Relaxed structures: amorphous Si58P20La12Ca10 oxide

A learned potential made each cell by melting and quenching, and DFT then relaxed it at 0 K.

A cell of the glass, with its volume free (Ca3La5O68P7Si20), relaxed in r2SCAN+rVV10:
103
Lattice="11.2624 0 0 0 11.2624 0 0 0 11.2624" pbc="T T T"
Si 0.375 2.35 0.041
O 4.535 9.827 0.05
O 1.934 2.677 0.339
P 5.853 9.146 0.316
O 4.555 1.833 0.625
O 6.912 10.143 0.738
O 8.83 7.39 0.845
O 0.197 9.273 0.909
O 2.182 10.802 0.873
O 11.125 5.367 0.971
Ca 9.164 9.813 1.029
O 8.302 2.116 1.252
O 10.836 2.243 1.451
O 5.65 8.219 1.617
P 1.464 9.618 1.642
La 1.726 6.167 1.725
O 2.43 8.479 1.808
La 4.609 0.136 2.087
P 9.485 1.725 2.081
O 2.747 4.184 2.288
Si 9 6.776 2.312
O 9.603 0.27 2.392
O 9.028 5.198 2.715
O 2.981 1.693 3.042
O 10.348 7.448 3.035
O 1.268 10.305 3.033
Si 6.323 8.12 3.097
O 7.718 7.362 3.152
P 3.072 3.151 3.329
O 5.931 1.327 3.421
O 9.456 2.591 3.398
O 7.091 3.776 3.689
Si 8.689 3.997 3.725
O 6.595 9.657 3.659
O 4.503 3.546 3.823
O 5.189 7.335 3.931
Si 5.911 2.755 4.073
O 0.621 5.725 4.183
Si 11.187 7.214 4.401
O 1.217 8.177 4.471
Si 1.671 9.748 4.537
O 2.112 3.476 4.555
O 3.137 5.881 4.729
O 3.338 9.788 4.686
Si 1.816 5.004 5.049
O 9.203 4.31 5.233
Si 4.512 6.589 5.191
Si 7.075 10.078 5.188
O 7.458 0.357 5.54
O 8.385 9.236 5.607
O 5.985 2.704 5.723
O 10.317 7.401 5.724
O 0.998 10.569 5.687
O 5.527 5.529 5.859
O 7.766 6.796 5.89
O 5.731 9.76 6.032
Si 4.149 9.399 6.076
O 4.122 7.752 6.261
Si 8.879 7.877 6.356
O 1.361 4.985 6.559
O 3.962 1.559 6.779
Si 9.015 3.876 6.779
Si 6.774 5.94 6.836
O 8.705 2.281 6.902
Si 7.741 0.993 7.002
P 5.215 2.304 6.993
O 7.724 4.691 7.386
O 3.543 9.922 7.441
La 1.783 0.406 7.512
O 10.336 4.281 7.619
O 1.106 2.549 7.696
Si 0.694 4.055 7.733
O 6.324 1.486 7.759
O 5.041 3.628 7.755
O 9.093 7.931 7.939
O 8.248 11.047 7.958
O 6.255 6.78 8.085
O 10.693 10.993 8.278
O 2.029 7.287 8.623
O 3.854 5.685 8.818
Ca 4.427 8.184 8.772
O 1.439 4.832 9.005
P 9.403 11.188 9.068
Si 4.814 4.368 9.215
La 11.115 8.451 9.153
P 2.377 5.999 9.33
O 1.622 9.982 9.576
O 9.087 1.232 9.74
O 3.762 3.42 9.943
O 10.493 6.292 9.856
La 7.89 6.574 9.872
O 2.935 0.92 10.005
O 6.174 4.615 9.97
O 9.314 9.968 10.018
O 10.977 3.503 10.391
O 6.178 8.205 10.425
Ca 7.653 2.823 10.58
Si 1.767 11.189 10.58
O 0.419 0.845 10.663
O 2.492 6.174 10.816
Si 3.352 2.238 10.933
O 8.78 4.699 10.895
Si 10.376 4.994 10.86

A cell of the glass, with its volume free (Ca4La3O66P7Si20), relaxed in r2SCAN+rVV10:
100
Lattice="11.4499 0 0 0 11.4499 0 0 0 11.4499" pbc="T T T"
O 7.787 3.667 0.095
O 4.255 1.361 0.156
Si 3.367 2.746 0.236
O 10.293 4.207 0.421
O 1.803 2.406 0.52
Si 3.794 7.068 0.482
Si 10.293 7.799 0.488
Si 0.417 10.428 0.64
O 2.378 6.41 0.819
O 8.76 7.777 0.871
O 6.821 1.422 0.983
O 11.24 6.619 1.079
O 11.007 9.14 1.05
Si 5.348 0.697 1.237
Si 9.002 3.943 1.262
O 5.648 10.616 1.392
O 3.989 3.523 1.559
Si 1.102 6.002 1.754
O 4.565 7.662 1.751
O 8.358 5.365 1.923
Si 1.185 2.825 1.983
La 7.929 9.922 1.981
O 0.764 11.178 2.01
O 1.088 4.433 2.053
O 11.292 2.082 2.382
O 8.843 2.852 2.387
O 4.914 1.392 2.719
O 9.606 11.446 2.738
Si 11.075 0.554 2.887
Si 3.875 2.629 2.94
O 6.692 6.853 2.864
O 2.31 2.28 3.061
O 1.374 6.716 3.201
Si 5.122 7.219 3.209
P 7.679 5.66 3.32
O 6.826 4.496 3.719
O 4.338 5.903 3.664
La 7.378 2.103 3.795
O 4.322 3.366 4.302
O 8.668 6.169 4.303
O 4.983 8.383 4.286
O 8.339 8.96 4.297
O 0.213 0.545 4.44
O 7.226 11.322 4.457
P 1.433 6.317 4.727
Si 3.885 4.852 4.793
O 2.239 4.951 4.804
O 0.043 6.12 5.234
Si 7.638 10.026 5.289
O 2.237 7.369 5.415
O 8.545 2.895 5.639
O 0.001 9.752 5.585
La 9.803 7.738 5.745
Si 4.929 8.907 5.849
P 0.255 11.239 5.781
O 4.521 5.102 6.23
O 6.424 9.395 6.164
O 3.85 10.023 6.16
O 8.76 10.131 6.527
O 1.551 11.446 6.52
O 10.597 0.468 6.648
Ca 1.909 9.015 6.817
O 4.573 7.669 6.87
P 8.36 2.623 7.099
O 8.117 1.059 7.269
Si 4.915 6.184 7.366
Si 9.262 11.37 7.416
O 6.965 3.164 7.535
Ca 3.538 0.258 7.579
O 6.504 5.996 7.62
O 8.566 7.335 7.608
O 9.464 3.035 8.003
O 0.01 8.143 7.951
O 4.643 2.008 8.174
P 7.599 6.682 8.57
Si 5.929 2.709 8.737
O 3.983 5.839 8.677
O 9.575 11.079 8.944
O 2.736 9.828 9.021
O 0.158 5.897 9.164
P 0.075 7.372 9.237
O 8.313 5.597 9.394
O 6.84 7.545 9.549
O 5.73 4.122 9.57
Ca 10.137 4.265 9.693
O 6.725 1.81 9.833
Si 4.402 4.922 9.943
O 1.457 7.864 9.963
O 10.46 7.843 10.273
P 2.419 9.056 10.253
O 3.347 3.804 10.457
Si 9.54 11.416 10.541
O 9.086 1.524 10.819
O 3.632 8.328 10.872
O 11.121 11.323 10.987
Si 7.597 2.09 11.154
O 4.747 5.958 11.193
Ca 7.293 6.278 11.378
O 1.836 9.918 11.388
O 8.594 10.464 11.357

A cell of the glass, with its volume free (Ca3La5O68P7Si20), relaxed in r2SCAN+rVV10:
103
Lattice="11.3796 0 0 0 11.3796 0 0 0 11.3796" pbc="T T T"
O 6.118 4.551 0.346
O 2.995 4.874 0.253
Si 9.479 7.661 0.342
O 4.004 1.357 0.377
Ca 1.933 2.89 0.527
O 9.042 6.162 0.527
O 8.403 8.834 0.516
Si 1.719 5.818 0.643
La 9.601 3.999 0.715
O 0.441 4.83 0.704
O 11.003 10.438 0.69
O 11.17 2.192 1.357
O 10.697 8.027 1.462
Si 4.538 1.814 1.838
O 6.161 2.029 1.853
P 10.952 9.55 1.872
La 4.544 5.285 1.999
O 2.112 6.463 2.088
O 3.654 3.091 2.162
O 5.836 7.472 2.379
O 8.352 3.01 2.535
O 9.623 9.943 2.694
O 1.629 0.96 2.763
Si 0.189 1.774 2.817
O 0.723 9.521 2.822
P 6.95 2.795 3.01
O 4.251 0.714 3.054
O 6.19 4.073 3.383
O 7.944 8.248 3.407
P 6.383 8.08 3.642
O 0.547 3.174 3.66
Si 2.834 0.869 3.847
O 10.619 0.93 3.858
La 1.022 7.424 3.876
P 9.05 9.26 4.006
O 5.765 9.37 4.066
O 6.793 1.913 4.259
O 2.789 8.588 4.376
O 3.745 5.121 4.548
O 10.117 8.403 4.611
O 2.793 2.264 4.716
O 6.316 7.035 4.824
O 8.344 10.321 4.772
Si 1.368 2.957 5.044
O 2.735 11.12 4.965
La 6.132 11.328 5.355
Si 10.557 1.108 5.461
Si 2.598 9.619 5.55
Ca 5.444 3.451 5.577
O 9.231 2.048 5.754
O 1.637 4.359 5.779
P 2.911 5.315 5.787
O 0.443 2.001 5.974
O 2.314 6.632 6.091
O 1.128 9.422 6.281
O 10.53 11.143 6.334
Si 6.378 7.105 6.472
O 4.622 1.541 6.652
O 3.733 9.527 6.717
O 3.841 4.657 6.9
O 7.069 5.703 6.922
O 7.135 2.556 7.017
P 8.603 2.632 7.038
O 7.185 8.386 7.004
O 4.874 7.164 7.056
O 9.073 4.095 7.248
Si 11.261 9.956 7.155
O 6.871 10.958 7.362
O 10.215 8.829 7.657
O 2.323 0.613 7.773
Si 4.157 8.413 7.825
Si 3.77 1.4 7.982
Si 8.211 5.294 8.033
O 9.361 1.801 8.142
Si 6.838 9.576 8.126
O 9.269 6.47 8.216
Si 3.622 4.37 8.54
O 0.481 7.001 8.479
O 3.187 2.822 8.615
O 0.327 10.554 8.64
Si 10.363 7.549 8.667
O 5.318 9.15 8.682
O 2.944 7.95 8.766
O 2.419 5.343 8.93
Si 1.307 0.419 9.005
O 4.482 0.638 9.242
O 0.276 1.697 9.197
O 5.036 4.536 9.219
Si 1.878 6.83 9.272
O 7.554 4.831 9.421
P 10.171 2.107 9.501
O 7.677 9.521 9.469
O 10.166 3.566 9.787
O 10.146 7.999 10.214
Si 6.136 5.179 10.263
O 5.87 6.762 10.289
O 2.154 0.276 10.378
Ca 9.498 10.35 10.405
O 9.528 1.224 10.508
Si 3.809 0.151 10.651
O 1.615 6.981 10.854
La 6.147 8.726 11.233
O 4.378 10.193 11.241

A cell of the glass, with its volume free (Ca4La3O66P7Si20), relaxed in r2SCAN+rVV10:
100
Lattice="11.1242 0 0 0 11.1242 0 0 0 11.1242" pbc="T T T"
O 1.626 7.833 0.011
Si 5.567 7.443 0.368
O 6.486 6.186 0.605
O 3.991 7.141 0.571
Si 2.95 8.351 0.747
Si 5.92 1.489 0.828
O 0.706 2.799 0.801
O 8.297 9.492 0.903
O 2.271 0.805 0.985
Si 0.58 1.181 1.046
La 7.757 4.385 1.001
O 9.845 1.262 1.268
O 5.857 8.713 1.351
O 6.548 0.201 1.657
Si 7.005 9.747 1.78
O 5.118 2.408 1.973
O 2.89 8.694 2.322
O 7.958 2.43 2.471
O 0.552 0.604 2.617
P 9.251 1.649 2.637
O 3.376 4.51 2.567
Si 4.762 3.692 2.935
O 0.656 4.66 3.024
O 9.276 4.945 2.995
O 6.088 4.514 3.188
O 10.334 2.68 3.257
O 7.501 9.459 3.316
Si 2.149 5.141 3.448
O 5.017 10.325 3.503
O 9.016 0.523 3.595
O 2.051 6.716 3.643
P 10.427 4.205 3.662
Si 3.1 7.942 3.732
O 2.764 0.167 3.844
Si 1.335 0.887 3.952
O 1.854 2.46 4.078
O 4.471 7.119 4.153
La 6.727 0.957 4.351
O 4.305 2.922 4.42
O 0.571 8.778 4.447
P 3.922 10.518 4.498
Ca 7.717 4.886 4.729
Si 7.751 8.794 4.738
O 3.214 9.156 4.84
O 6.971 7.357 4.905
O 2.509 4.578 4.983
O 8.08 2.683 5.141
P 2.88 3.08 5.066
O 10.425 4.319 5.149
O 9.283 8.45 5.099
O 0.549 0.666 5.347
Si 5.418 7.11 5.455
O 4.502 0.196 5.643
P 10.774 8.554 5.556
O 7.108 9.896 5.792
O 5.468 5.711 6.253
O 2.761 2.536 6.438
O 10.936 7.22 6.376
O 5.085 8.335 6.481
O 10.82 9.68 6.634
Si 7.84 2.627 6.748
Si 0.828 10.896 6.683
O 6.576 1.6 6.818
O 7.391 4.222 6.963
O 2.33 10.537 6.956
Si 6.221 9.4 7.116
Ca 11.119 3.161 7.291
O 2.162 7.349 7.348
O 0.742 5.224 7.499
P 0.834 6.689 7.545
Si 6.037 4.88 7.602
O 9.047 2.328 7.733
La 4.527 1.488 7.836
O 7.247 8.363 7.798
O 0.361 0.653 8.014
O 5.048 3.765 8.118
O 5.371 10.347 8.053
Ca 3.377 9.026 8.152
O 6.654 5.943 8.673
O 0.163 7.242 8.858
Si 6.985 7.461 9.118
O 1.188 9.572 9.264
Si 1.05 0.079 9.379
O 2.639 0.541 9.542
O 0.227 2.928 9.49
O 8.7 10.469 9.603
Ca 9.089 1.527 9.919
O 5.653 7.978 9.918
O 8.263 7.742 10.042
Si 0.526 8.282 10.06
Si 8.871 9.213 10.534
O 0.213 0.426 10.708
P 0.084 3.754 10.779
O 0.694 5.085 10.876
O 10.393 8.755 10.874
O 4.74 0.901 10.966
O 9.653 3.735 11.044
Si 3.284 0.213 11.053
O 6.949 2.313 11.059
O 3.429 9.713 11.084

A cell of the glass, with its volume free (Ca3La5O68P7Si20), relaxed in r2SCAN+rVV10:
103
Lattice="11.2112 0 0 0 11.2112 0 0 0 11.2112" pbc="T T T"
Si 1.248 0.349 0.104
O 3.331 6.098 0.316
O 3.9 8.58 0.259
P 10.733 4.003 0.419
Si 0.472 6.783 0.547
O 8.572 0.563 0.604
O 5.276 4.549 0.556
Ca 7.367 5.936 0.781
O 10.305 7.608 0.82
La 4.207 2.239 0.966
O 0.202 5.239 1.158
Si 3.198 7.466 1.192
Ca 7.415 9.731 1.223
O 0.477 0.374 1.466
O 10.217 3.109 1.498
O 1.61 7.5 1.508
O 3.89 0.027 1.865
O 8.174 7.604 2.021
P 9.619 8.038 2.192
O 2.567 2.84 2.256
O 9.63 9.553 2.25
O 7.798 4.426 2.503
O 4.011 7.266 2.534
La 9.868 0.812 2.705
O 7.189 11.102 3.138
P 3.382 10.864 3.243
O 5.264 3.576 3.343
O 6.134 6.185 3.254
O 10.376 7.34 3.313
O 5.954 8.879 3.41
O 2.791 9.486 3.391
Si 6.595 4.63 3.504
Si 1.859 2.236 3.565
Ca 10.07 4.382 3.595
Si 5.214 7.46 3.573
O 2.31 0.633 3.759
O 0.308 2.42 3.787
Si 6.162 10.388 4.103
O 4.627 11.034 4.2
O 8.882 2.539 4.481
La 0.918 8.55 4.579
Si 4.26 3.481 4.669
O 2.797 2.881 4.775
O 10.888 10.596 4.767
O 4.132 5.067 5
O 6.96 4.544 5.104
O 4.619 7.424 5.094
O 2.215 6.631 5.295
O 10.311 4.975 5.675
P 3.642 6.355 5.691
O 6.568 10.266 5.681
O 5.166 2.753 5.811
P 8.949 2.131 5.914
O 8.9 0.596 5.999
Si 10.17 10.761 6.172
Si 6.468 3.578 6.296
O 7.679 2.574 6.712
O 10.159 2.609 6.727
O 1.79 9.124 6.656
O 9.528 9.371 6.701
O 4.347 9.666 6.914
Si 10.586 4.251 7.036
Si 5.849 10.164 7.117
O 3.828 6.258 7.168
O 10.936 7.259 7.266
O 11.003 0.19 7.428
O 6.016 4.363 7.608
Si 2.853 9.908 7.559
O 0.856 4.254 7.701
O 5.674 0.439 7.884
Si 10.02 8.376 7.915
O 2.625 0.203 8.048
La 1.659 6.68 8.148
O 6.473 6.945 8.175
O 6.74 9.434 8.231
O 9.463 4.517 8.254
Si 6.143 5.499 8.709
O 8.777 7.814 8.748
La 1.976 2.336 8.894
O 2.98 8.908 8.946
Si 10.598 10.942 8.938
O 10.821 9.345 9.001
Si 7.221 8.117 9.058
O 9.037 0.117 9.214
P 5.33 0.654 9.367
O 4.623 1.948 9.557
Si 8.724 4.14 9.608
O 4.787 5.695 9.602
O 7.31 4.976 9.744
O 8.428 2.577 9.885
O 0.282 0.589 9.966
O 4.572 10.678 10.049
O 6.643 0.646 10.195
O 0.875 6.736 10.247
Si 8.276 1.019 10.33
O 3.224 3.94 10.416
Si 3.324 9.615 10.364
O 0.305 3.432 10.506
O 6.952 8.107 10.634
P 4.167 5.016 10.848
O 2.377 1.452 11.006
O 9.447 4.747 10.969
O 1.969 10.131 11.021

A cell of the glass, with its volume free (Ca4La4O65P6Si20), relaxed in r2SCAN+rVV10:
99
Lattice="11.0567 0 0 0 11.0567 0 0 0 11.0567" pbc="T T T"
O 10.497 9.99 0.095
O 0.287 4.645 0.208
P 4.725 5.587 0.419
O 2.828 0.795 0.48
O 8.99 0.888 0.488
Ca 2.804 8.204 0.486
La 7.152 2.563 0.821
O 6.387 8.504 0.983
O 6.091 5.901 1.111
Si 7.186 7.081 1.158
O 5.293 1.464 1.27
La 10.263 7.812 1.549
Si 3.759 1.519 1.622
O 3.715 5.625 1.622
O 3.257 3.072 1.735
Si 0.193 4.06 1.724
O 4.231 9.5 1.727
O 0.046 2.504 1.808
Ca 10.776 0.413 2.125
P 5.56 9.091 2.228
O 10.006 4.969 2.321
O 1.614 7.588 2.265
O 9.052 9.607 2.315
O 8.131 7.029 2.425
Si 3.002 4.425 2.541
O 1.432 4.707 2.583
O 7.543 3.993 2.729
O 6.457 10.289 2.716
O 3.411 0.918 3.095
O 0.64 9.645 3.059
Si 8.009 10.341 3.247
O 8.433 0.881 3.256
O 5.584 8.035 3.308
Si 8.897 4.431 3.42
P 1.329 8.385 3.551
O 3.581 4.459 4.062
O 9.588 3.149 4.193
O 0.342 7.534 4.362
O 2.613 8.672 4.352
Si 9.112 1.677 4.533
Si 4.03 1.126 4.57
O 5.577 1.645 4.589
O 8.917 5.515 4.637
O 10.507 0.839 4.722
La 7.131 6.964 4.737
O 8.048 9.701 4.765
O 4.113 10.723 5.253
O 3.094 2.222 5.364
Si 2.954 3.855 5.477
O 8.003 1.577 5.699
Si 2.954 9.664 5.662
O 6.432 3.753 5.789
O 1.518 4.45 5.809
O 1.654 10.65 5.763
Si 6.479 2.118 5.857
Si 0.186 0.137 6.004
La 10.855 5.95 5.996
O 8.827 7.722 6.233
Si 8.865 9.312 6.159
O 10.34 9.898 6.31
O 5.734 6.286 6.432
O 4.014 4.241 6.725
Si 5.577 4.748 6.74
O 3.392 8.793 6.876
O 0.159 1.272 7.151
O 5.76 1.54 7.203
O 8.026 10.043 7.349
O 8.386 3.387 7.821
O 0.774 7.482 7.76
O 6.071 4.385 8.3
O 8.084 5.783 8.416
Ca 4.427 8.28 8.603
Si 5.63 0.937 8.722
P 7.651 4.264 8.733
Si 7.348 9.721 8.742
O 5.861 10.349 8.723
Si 0.191 1.415 8.752
O 10.865 5.556 8.93
O 7.057 8.116 8.884
Ca 3.978 3.453 9.04
O 4.034 1.095 9.133
P 0.13 7.113 9.051
O 9.719 7.748 9.055
O 0.019 2.934 9.228
O 9.964 0.525 9.256
O 1.514 0.722 9.331
Si 8.253 7.091 9.316
O 2.193 4.475 9.393
O 6.567 1.684 9.718
Si 0.673 4.336 9.732
O 3.182 9.711 9.921
Si 2.904 0.22 10.007
O 8.225 10.081 10.054
O 7.734 4.171 10.222
O 0.751 7.451 10.384
O 4.34 6.727 10.544
P 9.455 10.914 10.558
O 4.887 4.225 10.902
O 8.214 6.965 10.937
